Relaxed crystal structures

Rb2PbTe2 (Pnma), relaxed in r2SCAN+rVV10:
{"group": "Pnma", "cell": {"a": 13.737, "b": 4.678, "c": 13.547}, "sites": [["Rb", "4c", 0.0572, 0.25, 0.8758], ["Rb", "4c", 0.8833, 0.25, 0.5802], ["Pb", "4c", 0.235, 0.25, 0.1791], ["Te", "4c", 0.9458, 0.25, 0.3212], ["Te", "4c", 0.3033, 0.25, 0.5347]]}

PbThSe3 (Pnma), relaxed in r2SCAN+rVV10:
{"group": "Pnma", "cell": {"a": 11.584, "b": 4.055, "c": 11.914}, "sites": [["Pb", "4c", 0.9972, 0.25, 0.3134], ["Th", "4c", 0.3116, 0.25, 0.509], ["Se", "4c", 0.0509, 0.25, 0.8835], ["Se", "4c", 0.8693, 0.25, 0.5517], ["Se", "4c", 0.2149, 0.25, 0.1876]]}

PbThTe3 (Pnma), relaxed in r2SCAN+rVV10:
{"group": "Pnma", "cell": {"a": 12.362, "b": 4.299, "c": 12.641}, "sites": [["Pb", "4c", 0.9873, 0.25, 0.3131], ["Th", "4c", 0.3081, 0.25, 0.507], ["Te", "4c", 0.0482, 0.25, 0.882], ["Te", "4c", 0.8741, 0.25, 0.5515], ["Te", "4c", 0.2159, 0.25, 0.1923]]}

PbThTe3 (Pnma), relaxed in r2SCAN+rVV10:
{"group": "Pnma", "cell": {"a": 12.272, "b": 4.617, "c": 12.172}, "sites": [["Th", "4c", 0.9884, 0.25, 0.3191], ["Pb", "4c", 0.3261, 0.25, 0.5394], ["Te", "4c", 0.0538, 0.25, 0.8586], ["Te", "4c", 0.8874, 0.25, 0.5599], ["Te", "4c", 0.2265, 0.25, 0.2046]]}

PbUSe3 (Pnma), relaxed in r2SCAN+rVV10:
{"group": "Pnma", "cell": {"a": 11.287, "b": 4.31, "c": 11.172}, "sites": [["U", "4c", 0.9982, 0.25, 0.3155], ["Pb", "4c", 0.3197, 0.25, 0.536], ["Se", "4c", 0.0501, 0.25, 0.8516], ["Se", "4c", 0.8945, 0.25, 0.5593], ["Se", "4c", 0.2324, 0.25, 0.2071]]}
